Computed properties of Mn4VFeSi2N2 (I422)

This crystal was modelled from Mn2FeGeN (I4/mcm; itself a constructed crystal) by replacing 50% of the Fe by V in an ordered pattern, then replacing Ge by Si.

Method
Structure relaxed by PBEsol in the program GPAW. Also run on that structure: r2SCAN (VASP) and TASK (VASP). Relaxed separately: the machine-learned potential PET-OMat-S.

Computing times, on virtual CPUs of a shared AMD EPYC server
Method | k-points | One run
PBEsol (GPAW) | 8×8×8 | 8.4 min on 8 CPUs
r2SCAN (VASP) | 8×8×8 | not given
TASK (VASP) | 8×8×8 | not given
PET-OMat-S | n/a | under 1 s on 1 CPU
PBEsol+DMFT (w2dynamics) | 10×10×10 | not given
One run is the wall time to compute the 10-atom cell from scratch, at fixed geometry with those k-points, plus any analysis of its bands, orbitals and charges, which differs between methods. DMFT's k-points and times are for primitive cells, which can have fewer atoms, and one run covers its bands and all the iterations of its loop.

The formation energy's elemental references include antiferromagnetic fcc Mn. TASK is a meta-GGA for band gaps, whose exchange depends strongly on the kinetic energy density, with LDA correlation. The density of states is a broadened average over interpolated bands, and can be 20% or more from the value at the Fermi level itself. The spins were started parallel, and another order may lie lower.

Structure
The crystal is tetragonal (I422). Its primitive cell in POSCAR format:
Mn4VFeSi2N2
1.0
-2.5822 2.5822 3.8351
2.5822 -2.5822 3.8351
2.5822 2.5822 -3.8351
N Mn V Fe Si
2 4 1 1 2
Direct
0.997 0.997 0
0.503 0.503 0
0.6877 0.1877 0.8753
0.3123 0.8123 0.1247
0.1877 0.3123 0.5
0.8123 0.6877 0.5
0.25 0.25 0
0.75 0.75 0
0.75 0.25 0.5
0.25 0.75 0.5

Properties
Property | Method and value
Formation energy (eV/atom) | PET-OMat-S gives −0.452
Spin moment per atom (μB) | r2SCAN gives 1.02, TASK gives 1.18
Volume per atom (Å³) | PET-OMat-S gives 10.48
Bulk modulus (GPa) | PET-OMat-S gives 181
Density of states at E_F (states/eV per atom) | r2SCAN gives 0.55, TASK gives 0.49

Dynamical mean-field theory (PBEsol+DMFT in w2dynamics; U = 7.2 eV and J = 0.82 eV on Fe d; U = 6.8 eV and J = 0.76 eV on Mn d; U = 5.8 eV and J = 0.64 eV on V d; a static U of 6 eV on N p) describes the paramagnet at 600 K. Such results depend on U and J, and some true Mott insulators stay metals. The paramagnet is a metal whose quasiparticles are damped, so its mass enhancement is rough. It has a mass enhancement of 2.2 and unscreened d moments of up to 1.0 μB.

Stability
At 0 K, PET-OMat-S finds no imaginary vibration in a supercell of 80 atoms.